Relaxed crystal structures

Sr2Bi2O5 (Pnma), relaxed in HSE06:
{"group": "Pnma", "cell": {"a": 14.582, "b": 6.167, "c": 7.677}, "sites": [["Sr", "4c", 0.0529, 0.25, 0.1236], ["Sr", "4c", 0.0656, 0.25, 0.6267], ["Bi", "4c", 0.3119, 0.25, 0.3712], ["Bi", "4c", 0.319, 0.25, 0.8821], ["O", "4c", 0.2629, 0.25, 0.6286], ["O", "8d", 0.0855, 0.5109, 0.3678], ["O", "8d", 0.0918, 0.5116, 0.8817]]}

SrMgBiH (P4/nmm), relaxed in HSE06:
{"group": "P4/nmm", "origin": 2, "cell": {"a": 4.561, "c": 9.275}, "sites": [["Sr", "2c", 0.25, 0.25, 0.1244], ["Bi", "2c", 0.25, 0.25, 0.6996], ["Mg", "2b", 0.75, 0.25, 0.5], ["H", "2a", 0.75, 0.25, 0]]}

SrMnBiH (P4/nmm), relaxed in HSE06:
{"group": "P4/nmm", "origin": 2, "cell": {"a": 4.473, "c": 9.248}, "sites": [["Sr", "2c", 0.25, 0.25, 0.1294], ["Bi", "2c", 0.25, 0.25, 0.6941], ["Mn", "2b", 0.75, 0.25, 0.5], ["H", "2a", 0.75, 0.25, 0]]}

SrZnBiH (P4/nmm), relaxed in HSE06:
{"group": "P4/nmm", "origin": 2, "cell": {"a": 4.418, "c": 9.237}, "sites": [["Sr", "2c", 0.25, 0.25, 0.1334], ["Bi", "2c", 0.25, 0.25, 0.6908], ["Zn", "2b", 0.75, 0.25, 0.5], ["H", "2a", 0.75, 0.25, 0]]}

SrZnBiH (P3m1), relaxed in HSE06:
{"group": "P3m1", "cell": {"a": 4.545, "c": 5.064}, "sites": [["Sr", "1a", 0, 0, 0], ["Zn", "1b", "1/3", "2/3", 0.3961], ["Bi", "1c", "2/3", "1/3", 0.5485], ["H", "1b", "1/3", "2/3", 0.0591]]}

LiSr2AlBi2H2 (P-4m2), relaxed in HSE06:
{"group": "P-4m2", "cell": {"a": 4.42, "c": 9.244}, "sites": [["Sr", "2g", 0, 0.5, 0.1329], ["Bi", "2g", 0, 0.5, 0.6886], ["Li", "1c", 0.5, 0.5, 0.5], ["Al", "1d", 0, 0, 0.5], ["H", "1a", 0, 0, 0], ["H", "1b", 0.5, 0.5, 0]]}

Sr2Mn2BiSbH2 (P4mm), relaxed in HSE06:
{"group": "P4mm", "cell": {"a": 4.435, "c": 9.2}, "sites": [["Sr", "1a", 0, 0, 0.133], ["Sr", "1b", 0.5, 0.5, 0.8706], ["Sb", "1b", 0.5, 0.5, 0.3076], ["Bi", "1a", 0, 0, 0.6894], ["Mn", "2c", 0.5, 0, 0.4933], ["H", "2c", 0.5, 0, -0.0003]]}

SrMn2Bi2 (P-3m1), relaxed in HSE06:
{"group": "P-3m1", "cell": {"a": 4.737, "c": 7.915}, "sites": [["Sr", "1a", 0, 0, 0], ["Mn", "2d", "1/3", "2/3", 0.6189], ["Bi", "2d", "1/3", "2/3", 0.2583]]}

SrCaMn2Bi2H2 (P4mm), relaxed in HSE06:
{"group": "P4mm", "cell": {"a": 4.397, "c": 9.132}, "sites": [["Sr", "1a", 0, 0, 0.14], ["Ca", "1b", 0.5, 0.5, 0.8918], ["Bi", "1b", 0.5, 0.5, 0.3198], ["Bi", "1a", 0, 0, 0.7197], ["Mn", "2c", 0.5, 0, 0.5196], ["H", "2c", 0.5, 0, 0.0067]]}

SrCaMn2Bi2H2 (P3m1), relaxed in HSE06:
{"group": "P3m1", "cell": {"a": 4.655, "c": 9.818}, "sites": [["Sr", "1a", 0, 0, 0], ["Ca", "1a", 0, 0, 0.4961], ["H", "1b", "1/3", "2/3", 0.038], ["Mn", "1b", "1/3", "2/3", 0.2233], ["Bi", "1c", "2/3", "1/3", 0.2843], ["H", "1b", "1/3", "2/3", 0.5212], ["Mn", "1b", "1/3", "2/3", 0.7041], ["Bi", "1c", "2/3", "1/3", 0.7684]]}

SrCaMn2Bi2H2 (Pmma), relaxed in HSE06:
{"group": "Pmma", "cell": {"a": 6.218, "b": 6.234, "c": 9.109}, "sites": [["Ca", "2e", 0.25, 0, 0.1165], ["Sr", "2f", 0.25, 0.5, 0.8718], ["Bi", "2e", 0.25, 0, 0.6992], ["Bi", "2f", 0.25, 0.5, 0.2987], ["Mn", "4h", 0, 0.2498, 0.5], ["H", "4g", 0, 0.2337, 0]]}
